Relaxed crystal structures

In2BiP (I-42d), relaxed in r2SCAN+rVV10:
{"group": "I-42d", "cell": {"a": 6.316, "c": 12.427}, "sites": [["In", "8d", 0.2927, 0.25, 0.125], ["Bi", "4a", 0, 0, 0], ["P", "4b", 0, 0, 0.5]]}

InGaN2 (I-42d), relaxed in r2SCAN+rVV10:
{"group": "I-42d", "cell": {"a": 4.76, "c": 9.337}, "sites": [["In", "4a", 0, 0, 0], ["Ga", "4b", 0, 0, 0.5], ["N", "8d", 0.2864, 0.25, 0.125]]}

LiInTe2 (I-42d), relaxed in r2SCAN+rVV10:
{"group": "I-42d", "cell": {"a": 6.441, "c": 12.598}, "sites": [["Li", "4a", 0, 0, 0], ["In", "4b", 0, 0, 0.5], ["Te", "8d", 0.2422, 0.25, 0.125]]}

KInSe2 (I-42d), relaxed in r2SCAN+rVV10:
{"group": "I-42d", "cell": {"a": 7.544, "c": 8.862}, "sites": [["K", "4a", 0, 0, 0], ["In", "4b", 0, 0, 0.5], ["Se", "8d", 0.3172, 0.25, 0.125]]}

LiInSe2 (I-42d), relaxed in r2SCAN+rVV10:
{"group": "I-42d", "cell": {"a": 5.948, "c": 11.687}, "sites": [["Li", "4a", 0, 0, 0], ["In", "4b", 0, 0, 0.5], ["Se", "8d", 0.241, 0.25, 0.125]]}
